Relaxed point defects in MgGeSb2 (I-42d)

Each is one defect in a periodic cell, named by the atoms that it adds and removes. Nearby atoms may have rearranged, and its site needn't be the most stable one. Unless it was free, the lattice is the bulk crystal's, which may come from another functional.

Cr in place of one Ge atom (CrGe11Mg12Sb24, atomic moments summing to 2.2 μB), relaxed in r2SCAN+rVV10:
48
Lattice="-9.6144 3.2048 -6.0446 -3.2048 9.6144 6.0446 3.2048 9.6144 -6.0446" pbc="T T T"
Mg -6.42 9.677 -8.982
Mg -6.43 15.995 -8.984
Sb -8.028 7.892 -7.515
Sb -4.757 11.419 -7.523
Sb -8.074 14.23 -7.538
Mg -3.257 9.566 -6.051
Cr -6.463 12.778 -6.102
Ge -6.448 6.382 -6.031
Ge -6.397 19.237 -6.017
Mg -9.596 22.404 -6.023
Mg -3.142 15.984 -5.949
Sb -1.518 11.226 -4.598
Sb -5.119 14.45 -4.633
Sb -7.893 4.785 -4.481
Sb -4.954 7.967 -4.515
Sb 1.443 8.021 -4.52
Sb -7.77 11.158 -4.542
Sb -7.92 17.684 -4.506
Mg -3.28 12.875 -3.164
Mg -9.587 12.765 -3.108
Ge -6.349 3.195 -3.036
Mg -3.184 6.389 -3.023
Ge -6.411 9.534 -2.963
Ge -0.068 9.634 -3.049
Ge -6.457 16.057 -3.012
Mg -3.203 19.234 -3.012
Sb -4.78 11.081 -1.559
Sb -1.658 14.557 -1.58
Sb -1.56 1.713 -1.512
Sb -4.775 4.67 -1.487
Sb -1.613 8.142 -1.505
Sb -11.183 11.079 -1.511
Sb -8.055 14.548 -1.534
Sb -4.819 17.492 -1.506
Sb -8.003 8.089 -1.416
Mg -6.388 12.833 -0.07
Mg 0.003 12.898 -0.051
Ge -3.172 3.179 -0.013
Ge -3.186 9.648 -0.013
Ge -3.212 16.018 0.001
Mg -0.028 6.428 0.054
Sb -1.726 4.781 1.544
Sb -4.63 8.045 1.534
Sb -8.088 11.232 1.483
Sb -1.686 11.245 1.484
Sb -4.668 14.396 1.508
Ge -3.187 6.404 3.025
Ge -3.173 12.814 3.017

Cr in place of one Ge atom (CrGe11Mg12Sb24, charge -2, atomic moments summing to 3.2 μB), relaxed in r2SCAN+rVV10:
48
Lattice="-9.6144 3.2048 -6.0446 -3.2048 9.6144 6.0446 3.2048 9.6144 -6.0446" pbc="T T T"
Mg -6.394 12.78 -12.038
Ge -3.196 12.774 -9.097
Mg -6.479 16.067 -9.066
Mg -6.419 9.643 -9.045
Sb -4.88 11.421 -7.596
Sb -7.98 14.253 -7.603
Sb -8.037 7.883 -7.547
Ge -6.441 6.37 -6.069
Ge -0.026 12.809 -6.065
Mg -9.51 16.021 -6.088
Mg -3.371 9.689 -6.043
Cr -6.443 12.838 -6.014
Mg -3.152 15.929 -5.87
Sb -7.766 11.037 -4.598
Sb -1.58 11.275 -4.566
Sb -7.895 4.816 -4.495
Sb -4.956 7.946 -4.525
Sb 1.414 8.046 -4.478
Sb -5.011 14.463 -4.472
Sb -7.884 17.66 -4.498
Mg -9.502 12.703 -3.175
Mg -3.178 6.368 -3.046
Ge -6.48 9.456 -2.967
Ge -0.073 9.723 -3.046
Mg -3.239 12.935 -3.018
Ge -6.362 16.111 -2.98
Mg -3.231 19.244 -2.995
Sb -4.793 11.01 -1.603
Sb -8.034 14.576 -1.595
Sb -1.577 1.711 -1.492
Sb -4.814 4.673 -1.526
Sb -1.604 8.146 -1.548
Sb -11.148 11.108 -1.506
Sb -1.58 14.578 -1.453
Sb -8.003 7.994 -1.377
Sb -4.839 17.579 -1.392
Mg -6.38 12.821 -0.153
Mg -0.035 6.429 0.016
Ge -9.581 9.598 0.017
Ge -3.202 9.612 -0.027
Ge -3.213 16.05 0.03
Sb -1.779 4.841 1.481
Sb -8.074 11.248 1.453
Sb -1.672 11.196 1.467
Sb -4.665 14.358 1.482
Sb -4.658 8.046 1.554
Ge -3.163 12.768 2.997
Ge -3.192 6.433 3.054

Cr in place of one Ge atom (CrGe11Mg12Sb24, charge -4, atomic moments summing to 3.2 μB), relaxed in r2SCAN+rVV10:
48
Lattice="-9.6144 3.2048 -6.0446 -3.2048 9.6144 6.0446 3.2048 9.6144 -6.0446" pbc="T T T"
Mg -6.513 16.004 -9.094
Mg -6.357 9.709 -9.034
Sb -8.007 7.886 -7.641
Sb -4.789 11.423 -7.566
Sb -8.037 14.271 -7.573
Ge -6.475 6.36 -6.093
Mg -3.364 9.633 -6.055
Mg -9.467 16.095 -6.122
Mg 3.132 9.615 -5.997
Ge -0.19 12.709 -5.951
Cr -6.443 12.829 -6.044
Mg -3.203 15.914 -5.9
Sb -7.823 11.047 -4.615
Sb -7.886 4.767 -4.499
Sb -4.947 7.878 -4.543
Sb -7.839 17.716 -4.515
Sb 1.391 8.106 -4.398
Sb -1.826 11.265 -4.391
Sb -5.008 14.401 -4.448
Ge -6.343 3.126 -3.057
Mg -3.148 6.276 -3.084
Mg -9.494 12.688 -3.145
Ge -6.484 9.44 -3.04
Ge -0.163 9.77 -2.992
Ge -6.318 16.143 -3.011
Mg -3.329 12.977 -2.797
Sb -1.631 8.086 -1.559
Sb -8.028 14.616 -1.628
Sb -4.809 4.669 -1.506
Sb -4.865 10.952 -1.532
Sb -11.182 11.15 -1.47
Sb -1.594 1.838 -1.437
Sb -8.036 7.989 -1.44
Sb -1.561 14.643 -1.408
Sb -4.785 17.645 -1.437
Mg -6.373 12.888 -0.178
Mg -0.04 6.352 -0.016
Ge -9.535 9.644 -0.007
Ge -3.181 9.572 -0.023
Ge -3.187 16.141 0.037
Sb -1.529 11.15 1.346
Sb -7.978 11.262 1.428
Sb -4.575 14.354 1.418
Sb -1.827 4.787 1.459
Sb -4.662 8.012 1.553
Ge -3.086 12.683 2.906
Ge -3.157 6.427 3.042
Mg -6.319 9.689 3.07

Cr in place of one Ge atom (CrGe11Mg12Sb24, charge -3, atomic moments summing to 3.7 μB), relaxed in r2SCAN+rVV10:
48
Lattice="-9.6144 3.2048 -6.0446 -3.2048 9.6144 6.0446 3.2048 9.6144 -6.0446" pbc="T T T"
Mg -6.413 12.79 -11.983
Mg -6.363 9.678 -9.044
Mg -6.515 15.925 -8.97
Sb -8.029 7.916 -7.562
Sb -4.768 11.421 -7.645
Sb -8.144 14.239 -7.488
Ge -6.474 6.378 -6.058
Mg -3.355 9.673 -6.085
Cr -6.385 12.836 -6.101
Mg -9.578 16.069 -6.051
Ge -0.028 12.817 -6.041
Mg -3.205 15.9 -5.896
Sb -4.971 7.963 -4.553
Sb -7.809 11.164 -4.597
Sb -1.626 11.286 -4.575
Sb -5.022 14.406 -4.461
Sb -7.866 17.663 -4.508
Sb -7.855 4.775 -4.448
Sb 1.389 8.065 -4.422
Ge -6.284 3.104 -3.091
Mg -3.205 6.373 -3.08
Mg -9.547 12.725 -3.119
Ge -6.518 9.495 -3.04
Ge -0.144 9.735 -3.025
Mg -3.219 12.956 -2.988
Ge -6.35 16.1 -2.992
Mg -3.183 19.219 -2.997
Sb -4.781 10.992 -1.647
Sb -8.051 14.599 -1.585
Sb -1.577 1.721 -1.467
Sb -4.791 4.679 -1.531
Sb -1.646 8.115 -1.544
Sb -11.174 11.116 -1.46
Sb -8.014 7.994 -1.428
Sb -1.574 14.613 -1.446
Sb -4.825 17.582 -1.404
Mg -6.343 12.833 -0.224
Mg -0.018 6.454 0.034
Ge -9.558 9.591 0.004
Ge -3.222 9.601 -0.026
Ge -3.201 16.082 0.032
Sb -7.966 11.215 1.385
Sb -1.714 4.792 1.515
Sb -4.656 7.992 1.538
Sb -1.702 11.202 1.487
Sb -4.666 14.369 1.457
Ge -3.153 6.417 3.046
Ge -3.184 12.788 3.009

Cr in place of one Ge atom (CrGe11Mg12Sb24, charge -1, atomic moments summing to 2.7 μB), relaxed in r2SCAN+rVV10:
48
Lattice="-9.6144 3.2048 -6.0446 -3.2048 9.6144 6.0446 3.2048 9.6144 -6.0446" pbc="T T T"
Mg -6.388 12.783 -12.049
Mg -6.409 9.669 -9.015
Ge -3.205 12.793 -9.04
Mg -6.444 15.995 -8.995
Sb -8.022 7.866 -7.552
Sb -4.871 11.433 -7.503
Sb -7.972 14.201 -7.489
Ge -6.424 6.351 -6.077
Mg -9.554 16.074 -6.118
Mg -3.318 9.645 -6.026
Ge -0.012 12.773 -6.044
Cr -6.422 12.812 -5.887
Sb -7.862 11.006 -4.652
Sb -4.981 14.593 -4.63
Sb -7.885 4.8 -4.49
Sb -4.953 7.937 -4.534
Sb 1.431 8.027 -4.499
Sb -1.531 11.222 -4.533
Sb -7.902 17.694 -4.52
Mg -9.538 12.73 -3.188
Mg -3.296 12.911 -3.136
Mg -3.18 6.376 -3.038
Ge -6.467 9.495 -3.022
Ge -0.032 9.66 -2.995
Ge -6.397 16.109 -3.021
Mg -3.23 19.245 -2.986
Sb -4.824 11.053 -1.605
Sb -8.019 14.544 -1.603
Sb -1.567 1.709 -1.493
Sb -4.778 4.663 -1.502
Sb -1.621 8.137 -1.518
Sb -11.158 11.101 -1.517
Sb -1.642 14.573 -1.541
Sb -7.994 8.06 -1.413
Sb -4.844 17.548 -1.436
Mg -6.403 12.82 -0.086
Mg -0.11 6.32 0.002
Ge -9.578 9.626 0.016
Ge -3.194 9.66 -0.045
Ge -3.221 16.036 0.014
Mg -6.258 6.438 0.092
Sb -1.676 11.239 1.449
Sb -8.107 11.253 1.507
Sb -4.67 14.377 1.495
Sb -1.777 4.753 1.555
Sb -4.614 8.101 1.563
Ge -3.189 6.426 3.038
Ge -3.173 12.783 2.995

Cr in place of one Ge atom (CrGe11Mg12Sb24, charge +1, atomic moments summing to 1.7 μB), loosely relaxed in r2SCAN+rVV10:
48
Lattice="-9.6144 3.2048 -6.0446 -3.2048 9.6144 6.0446 3.2048 9.6144 -6.0446" pbc="T T T"
Mg -6.421 9.661 -8.973
Mg -6.439 15.987 -8.98
Sb -8.034 7.891 -7.513
Sb -4.744 11.461 -7.508
Sb -8.087 14.217 -7.527
Mg -3.255 9.54 -6.058
Cr -6.471 12.768 -6.1
Ge -6.445 6.388 -6.03
Ge -6.393 19.24 -6.012
Mg -9.586 22.402 -6.043
Mg -3.128 15.99 -5.948
Sb -5.134 14.458 -4.665
Sb -1.518 11.236 -4.624
Sb -7.903 4.797 -4.499
Sb -4.958 7.969 -4.512
Sb 1.455 8.046 -4.515
Sb -7.742 11.15 -4.545
Sb -7.908 17.692 -4.498
Mg -3.278 12.863 -3.167
Ge -6.347 3.215 -3.055
Ge -0.08 9.64 -3.056
Mg -9.594 12.756 -3.123
Mg -3.18 6.393 -3.023
Ge -6.455 16.041 -2.998
Ge 0.013 16.016 -3.016
Mg -3.201 19.229 -3.015
Ge -6.413 9.515 -2.945
Sb -4.782 11.081 -1.561
Sb -1.674 14.564 -1.581
Sb -1.568 1.713 -1.515
Sb -4.778 4.681 -1.488
Sb -1.61 8.145 -1.501
Sb -11.179 11.074 -1.522
Sb -8.065 14.54 -1.533
Sb -4.799 17.483 -1.504
Sb -8.015 8.078 -1.408
Mg -6.382 12.827 -0.064
Mg 0.006 12.903 -0.053
Ge -3.167 3.19 -0.024
Ge -3.183 9.647 -0.009
Ge -3.2 16.012 0.032
Mg -0.042 6.425 0.056
Sb -4.628 8.049 1.536
Sb -8.09 11.238 1.485
Sb -1.691 11.258 1.476
Sb -4.669 14.394 1.515
Sb -1.731 4.776 1.556
Ge -3.173 12.807 3.028
